Relaxed structures: Fm-3m Ar(100) on Ia-3 Lu2O3(100)

8 cells of Ar(100) on 1 of Lu2O3(100), with [010] along [001]; the film is strained by −1.1% and −1.1% in the plane and +2.0% along its normal. The learned potential PET-MAD placed the film on the substrate, for up to three pairs of terminations. DFT then relaxed up to 6 Å on each side of the interface, with the rest of the substrate held and the rest of the film rigid, and the same atoms of each slab alone.

The interface (Ar56Lu64O96), relaxed in r2SCAN+rVV10:
216
Lattice="10.2395 0 0 0 10.2395 0 0 0 56" pbc="T T F"
O 6.517 3.846 7.355
O 8.832 6.405 7.352
Lu 7.676 5.127 8.495
Lu 5.659 2.553 8.588
Lu 9.704 7.688 8.591
Lu 2.559 0.004 8.981
O 3.798 1.747 9.376
O 1.325 8.504 9.376
O 9.054 3.707 9.648
O 6.299 6.54 9.645
O 6.686 1.093 9.664
O 8.674 9.147 9.662
O 1.27 1.055 10.155
O 6.228 3.75 10.194
O 9.127 6.491 10.192
O 3.849 9.192 10.156
Lu 7.818 2.479 10.887
Lu 7.538 7.766 10.885
Lu 5.226 0.359 10.997
Lu 10.132 9.886 10.997
Lu 2.593 2.447 11.082
Lu 9.99 4.841 11.113
Lu 5.369 5.402 11.113
Lu 2.527 7.798 11.082
O 3.978 3.891 12.033
O 1.143 6.353 12.032
O 9.189 1.201 12.078
O 6.17 9.043 12.079
O 1.203 3.571 12.329
O 3.92 6.671 12.328
O 3.575 1.12 12.361
O 8.62 3.979 12.443
O 6.742 6.266 12.441
O 1.545 9.122 12.361
O 6.389 1.565 12.508
O 8.974 8.679 12.508
Lu 2.561 5.123 13.22
Lu 7.679 0.001 13.29
Lu 4.814 2.562 13.6
Lu 9.9 2.554 13.608
Lu 0.304 7.681 13.6
Lu 5.458 7.688 13.607
Lu 2.559 0 13.954
Lu 7.678 5.121 13.995
O 1.23 1.562 14.742
O 6.349 3.558 14.742
O 9.01 6.682 14.742
O 3.89 8.678 14.742
O 8.678 1.11 14.862
O 3.558 4.01 14.862
O 1.562 6.229 14.862
O 6.682 9.13 14.862
O 4.01 1.23 15.195
O 9.13 3.89 15.195
O 6.229 6.349 15.195
O 1.11 9.01 15.195
Lu 0 0.339 16.193
Lu 2.56 2.56 16.193
Lu 7.68 2.56 16.193
Lu 5.12 4.78 16.193
Lu 0 5.459 16.193
Lu 2.56 7.68 16.193
Lu 7.68 7.68 16.193
Lu 5.12 9.9 16.193
O 6.229 1.23 17.191
O 1.11 3.89 17.191
O 4.01 6.349 17.191
O 9.13 9.01 17.191
O 1.562 1.11 17.523
O 6.682 4.01 17.523
O 8.678 6.229 17.523
O 3.558 9.13 17.523
O 9.01 1.562 17.643
O 3.89 3.558 17.643
O 1.23 6.682 17.643
O 6.349 8.678 17.643
Lu 7.68 0 18.413
Lu 2.56 5.12 18.413
Lu 0.339 2.56 18.753
Lu 5.459 2.56 18.753
Lu 4.78 7.68 18.753
Lu 9.9 7.68 18.753
Lu 2.56 0 19.092
Lu 7.68 5.12 19.092
O 3.89 1.562 19.862
O 9.01 3.558 19.862
O 6.349 6.682 19.862
O 1.23 8.678 19.862
O 6.682 1.11 19.982
O 1.562 4.01 19.982
O 3.558 6.229 19.982
O 8.678 9.13 19.982
O 1.11 1.23 20.314
O 6.229 3.89 20.314
O 9.13 6.349 20.314
O 4.01 9.01 20.314
Lu 5.12 0.339 21.312
Lu 2.56 2.56 21.312
Lu 7.68 2.56 21.312
Lu 0 4.78 21.312
Lu 5.12 5.459 21.312
Lu 2.56 7.68 21.312
Lu 7.68 7.68 21.312
Lu 0 9.9 21.312
O 9.13 1.23 22.31
O 4.01 3.89 22.31
O 1.11 6.349 22.31
O 6.229 9.01 22.31
O 3.558 1.11 22.642
O 8.678 4.01 22.642
O 6.682 6.229 22.642
O 1.562 9.13 22.642
O 6.349 1.562 22.763
O 1.23 3.558 22.763
O 3.89 6.682 22.763
O 9.01 8.678 22.763
Lu 7.679 0 23.517
Lu 2.56 5.119 23.487
Lu 4.77 2.546 23.885
Lu 9.928 2.564 23.884
Lu 0.348 7.694 23.883
Lu 5.429 7.676 23.881
Lu 2.56 0 24.21
Lu 7.676 5.117 24.277
O 1.256 1.561 24.972
O 3.498 3.973 25.034
O 1.621 6.267 25.032
O 3.864 8.679 24.971
O 8.696 1.118 25.09
O 9.04 6.659 25.145
O 6.659 9.123 25.089
O 6.313 3.574 25.155
O 4.049 1.201 25.408
O 6.264 6.354 25.447
O 1.073 9.04 25.405
O 9.086 3.881 25.452
Lu 0.252 5.407 26.345
Lu 7.713 2.411 26.362
Lu 4.861 4.834 26.352
Lu 7.639 7.819 26.355
Lu 0.097 0.365 26.456
Lu 5.025 9.877 26.458
Lu 2.675 2.488 26.566
Lu 2.446 7.752 26.559
O 6.415 1.02 27.285
O 1.107 3.768 27.279
O 4.007 6.473 27.293
O 8.944 9.211 27.252
O 1.54 1.131 27.789
O 3.924 3.699 27.796
O 1.181 6.55 27.788
O 3.578 9.111 27.779
O 8.928 1.717 28.031
O 6.435 8.508 28.033
Lu 7.689 10.226 28.477
Lu 0.522 2.563 28.874
Lu 2.55 5.131 28.895
Lu 4.585 7.689 28.883
O 1.416 3.877 30.064
O 3.653 6.406 30.077
Ar 9.553 8.936 30.473
Ar 7.878 4.567 30.574
Ar 6.431 1.017 30.924
Ar 2.928 10.088 31.076
Ar 6.353 7.717 31.587
Ar 9.949 1.805 31.917
Ar 4.185 3.439 31.867
Ar 0.63 6.375 32.302
Ar 4.635 9.071 34.334
Ar 7.651 0.687 34.411
Ar 6.639 4.096 34.377
Ar 3.403 5.815 34.452
Ar 0.855 9.446 34.506
Ar 0.188 3.96 34.821
Ar 8.194 7.247 34.765
Ar 3.204 1.967 34.954
Ar 0.557 1.728 37.556
Ar 5.677 1.728 37.556
Ar 3.117 4.288 37.556
Ar 8.237 4.288 37.556
Ar 0.557 6.848 37.556
Ar 5.677 6.848 37.556
Ar 3.117 9.407 37.556
Ar 8.237 9.407 37.556
Ar 3.117 1.728 40.196
Ar 8.237 1.728 40.196
Ar 0.557 4.288 40.196
Ar 5.677 4.288 40.196
Ar 3.117 6.848 40.196
Ar 8.237 6.848 40.196
Ar 0.557 9.407 40.196
Ar 5.677 9.407 40.196
Ar 0.557 1.728 42.836
Ar 5.677 1.728 42.836
Ar 3.117 4.288 42.836
Ar 8.237 4.288 42.836
Ar 0.557 6.848 42.836
Ar 5.677 6.848 42.836
Ar 3.117 9.407 42.836
Ar 8.237 9.407 42.836
Ar 3.111 1.72 45.659
Ar 8.23 1.72 45.659
Ar 0.551 4.28 45.659
Ar 5.67 4.28 45.659
Ar 3.111 6.84 45.659
Ar 8.23 6.84 45.659
Ar 0.551 9.399 45.659
Ar 5.67 9.399 45.659
Ar 0.539 1.707 48.428
Ar 5.658 1.707 48.428
Ar 3.099 4.267 48.428
Ar 8.218 4.267 48.428
Ar 0.539 6.826 48.428
Ar 5.658 6.826 48.428
Ar 3.099 9.386 48.428
Ar 8.218 9.386 48.428

The strained slab of Fm-3m Ar(100) alone (Ar56), relaxed in r2SCAN+rVV10:
56
Lattice="10.2395 0 0 0 10.2395 0 0 0 30.72" pbc="T T F"
Ar 3.885 4.046 6.613
Ar 9.012 9.169 6.611
Ar 7.643 4.105 6.694
Ar 2.516 9.225 6.707
Ar 5.812 0.833 7.221
Ar 0.613 2.189 7.215
Ar 0.674 5.953 7.244
Ar 5.752 7.316 7.209
Ar 8.646 0.788 9.835
Ar 3.355 2.078 9.785
Ar 3.521 5.915 9.841
Ar 8.489 7.195 9.776
Ar 6.622 3.915 10.13
Ar 1.491 9.035 10.126
Ar 0.324 4.106 10.424
Ar 5.423 9.244 10.409
Ar 0.633 1.784 13.237
Ar 5.753 1.784 13.237
Ar 3.193 4.344 13.237
Ar 8.313 4.344 13.237
Ar 0.633 6.904 13.237
Ar 5.753 6.904 13.237
Ar 3.193 9.464 13.237
Ar 8.313 9.464 13.237
Ar 3.193 1.784 15.877
Ar 8.313 1.784 15.877
Ar 0.633 4.344 15.877
Ar 5.753 4.344 15.877
Ar 3.193 6.904 15.877
Ar 8.313 6.904 15.877
Ar 0.633 9.464 15.877
Ar 5.753 9.464 15.877
Ar 0.633 1.784 18.517
Ar 5.753 1.784 18.517
Ar 3.193 4.344 18.517
Ar 8.313 4.344 18.517
Ar 0.633 6.904 18.517
Ar 5.753 6.904 18.517
Ar 3.193 9.464 18.517
Ar 8.313 9.464 18.517
Ar 3.187 1.776 21.34
Ar 8.307 1.776 21.34
Ar 0.627 4.336 21.34
Ar 5.747 4.336 21.34
Ar 3.187 6.896 21.34
Ar 8.307 6.896 21.34
Ar 0.627 9.456 21.34
Ar 5.747 9.456 21.34
Ar 0.615 1.763 24.109
Ar 5.735 1.763 24.109
Ar 3.175 4.323 24.109
Ar 8.294 4.323 24.109
Ar 0.615 6.883 24.109
Ar 5.735 6.883 24.109
Ar 3.175 9.443 24.109
Ar 8.294 9.443 24.109

The interface (Ar56Lu64O96), relaxed in r2SCAN+rVV10:
216
Lattice="10.2395 0 0 0 10.2395 0 0 0 53.76" pbc="T T F"
O 8.641 6.395 6.614
Lu 4.771 7.437 7.82
Lu 9.754 7.615 7.821
Lu 7.916 5.096 8.07
Lu 2.535 0.127 8.156
O 1.357 8.552 8.552
O 3.85 1.578 8.79
O 9.248 3.618 8.829
O 6.37 6.756 8.77
O 3.634 6.191 8.878
O 4.071 9.027 8.914
O 8.786 9.011 8.904
O 6.956 0.855 9.042
O 6.459 3.995 9.259
O 1.242 1.13 9.351
O 9.104 6.34 9.386
Lu 5.287 0.431 10.045
Lu 7.758 2.461 10.004
Lu 5.215 5.334 10.233
Lu 2.547 7.615 10.219
Lu 10.178 9.929 10.223
Lu 2.668 2.428 10.316
Lu 7.63 7.798 10.259
Lu 10.121 4.731 10.37
O 1.131 6.339 11.225
O 9.194 1.216 11.309
O 4.031 3.875 11.277
O 6.14 9.032 11.271
O 1.57 9.105 11.532
O 3.576 1.097 11.607
O 1.256 3.55 11.602
O 6.685 6.244 11.592
O 6.373 1.624 11.679
O 8.688 4.011 11.653
O 3.877 6.683 11.694
O 8.98 8.693 11.743
Lu 7.64 0.053 12.473
Lu 2.584 5.116 12.484
Lu 4.822 2.536 12.825
Lu 9.899 2.548 12.832
Lu 0.331 7.689 12.816
Lu 5.445 7.681 12.815
Lu 7.667 5.125 13.171
Lu 2.564 10.225 13.152
O 1.23 1.562 13.957
O 6.349 3.558 13.957
O 9.01 6.682 13.957
O 3.89 8.678 13.957
O 8.678 1.11 14.077
O 3.558 4.01 14.077
O 1.562 6.229 14.077
O 6.682 9.13 14.077
O 4.01 1.23 14.41
O 9.13 3.89 14.41
O 6.229 6.349 14.41
O 1.11 9.01 14.41
Lu 0 0.339 15.407
Lu 2.56 2.56 15.407
Lu 7.68 2.56 15.407
Lu 5.12 4.78 15.407
Lu 0 5.459 15.407
Lu 2.56 7.68 15.407
Lu 7.68 7.68 15.407
Lu 5.12 9.9 15.407
O 6.229 1.23 16.405
O 1.11 3.89 16.405
O 4.01 6.349 16.405
O 9.13 9.01 16.405
O 1.562 1.11 16.738
O 6.682 4.01 16.738
O 8.678 6.229 16.738
O 3.558 9.13 16.738
O 9.01 1.562 16.858
O 3.89 3.558 16.858
O 1.23 6.682 16.858
O 6.349 8.678 16.858
Lu 7.68 0 17.628
Lu 2.56 5.12 17.628
Lu 0.339 2.56 17.967
Lu 5.459 2.56 17.967
Lu 4.78 7.68 17.967
Lu 9.9 7.68 17.967
Lu 2.56 0 18.307
Lu 7.68 5.12 18.307
O 3.89 1.562 19.077
O 9.01 3.558 19.077
O 6.349 6.682 19.077
O 1.23 8.678 19.077
O 6.682 1.11 19.197
O 1.562 4.01 19.197
O 3.558 6.229 19.197
O 8.678 9.13 19.197
O 1.11 1.23 19.529
O 6.229 3.89 19.529
O 9.13 6.349 19.529
O 4.01 9.01 19.529
Lu 5.12 0.339 20.527
Lu 2.56 2.56 20.527
Lu 7.68 2.56 20.527
Lu 0 4.78 20.527
Lu 5.12 5.459 20.527
Lu 2.56 7.68 20.527
Lu 7.68 7.68 20.527
Lu 0 9.9 20.527
O 9.13 1.23 21.525
O 4.01 3.89 21.525
O 1.11 6.349 21.525
O 6.229 9.01 21.525
O 3.558 1.11 21.857
O 8.678 4.01 21.857
O 6.682 6.229 21.857
O 1.562 9.13 21.857
O 6.349 1.562 21.977
O 1.23 3.558 21.977
O 3.89 6.682 21.977
O 9.01 8.678 21.977
Lu 7.672 0.014 22.749
Lu 2.572 5.12 22.733
Lu 4.786 2.556 23.089
Lu 9.901 2.56 23.083
Lu 0.352 7.702 23.084
Lu 5.42 7.699 23.081
Lu 7.66 5.131 23.435
Lu 2.598 10.189 23.436
O 1.251 1.539 24.152
O 6.352 3.572 24.209
O 3.876 8.629 24.233
O 3.55 3.99 24.31
O 1.57 6.25 24.251
O 8.993 6.689 24.314
O 6.654 9.145 24.287
O 8.665 1.15 24.362
O 4.071 1.211 24.637
O 6.214 6.369 24.635
O 1.077 9.024 24.615
O 9.108 3.904 24.675
Lu 0.141 5.504 25.501
Lu 0.066 0.327 25.624
Lu 2.598 2.459 25.603
Lu 7.687 2.622 25.64
Lu 5.031 4.886 25.639
Lu 7.568 7.829 25.555
Lu 4.963 9.816 25.81
Lu 2.514 7.767 25.873
O 1.152 3.9 26.486
O 8.973 9.168 26.482
O 3.782 6.205 26.628
O 6.2 1.219 26.865
O 3.353 9.319 26.876
O 1.437 1.247 26.959
O 6.598 4.037 26.982
O 3.866 3.456 27.11
O 1.018 6.594 27.052
O 6.409 8.701 27.079
O 8.861 1.728 27.327
Lu 7.709 10.14 27.685
Lu 2.342 5.119 27.782
Lu 0.457 2.635 28.017
Lu 5.482 2.762 27.994
O 1.536 3.874 29.245
Ar 3.827 0.745 29.536
Ar 9.033 8.35 29.623
Ar 8.473 4.751 29.884
Ar 2.17 7.41 30.137
Ar 5.613 7.832 30.126
Ar 4.778 4.362 30.381
Ar 0.511 0.914 30.545
Ar 7.124 1.458 30.49
Ar 0.824 4.703 32.693
Ar 3.581 2.302 33.021
Ar 8.793 7.474 33.084
Ar 5.984 9.758 33.191
Ar 6.803 4.382 33.276
Ar 3.985 6.635 33.262
Ar 1.683 9.39 33.321
Ar 9.09 1.673 33.489
Ar 1.415 1.798 35.992
Ar 6.534 1.798 35.992
Ar 3.974 4.358 35.992
Ar 9.094 4.358 35.992
Ar 1.415 6.918 35.992
Ar 6.534 6.918 35.992
Ar 3.974 9.478 35.992
Ar 9.094 9.478 35.992
Ar 3.974 1.798 38.632
Ar 9.094 1.798 38.632
Ar 1.415 4.358 38.632
Ar 6.534 4.358 38.632
Ar 3.974 6.918 38.632
Ar 9.094 6.918 38.632
Ar 1.415 9.478 38.632
Ar 6.534 9.478 38.632
Ar 1.415 1.798 41.272
Ar 6.534 1.798 41.272
Ar 3.974 4.358 41.272
Ar 9.094 4.358 41.272
Ar 1.415 6.918 41.272
Ar 6.534 6.918 41.272
Ar 3.974 9.478 41.272
Ar 9.094 9.478 41.272
Ar 3.968 1.79 44.096
Ar 9.088 1.79 44.096
Ar 1.408 4.35 44.096
Ar 6.528 4.35 44.096
Ar 3.968 6.91 44.096
Ar 9.088 6.91 44.096
Ar 1.408 9.47 44.096
Ar 6.528 9.47 44.096
Ar 1.396 1.777 46.865
Ar 6.516 1.777 46.865
Ar 3.956 4.337 46.865
Ar 9.076 4.337 46.865
Ar 1.396 6.897 46.865
Ar 6.516 6.897 46.865
Ar 3.956 9.457 46.865
Ar 9.076 9.457 46.865
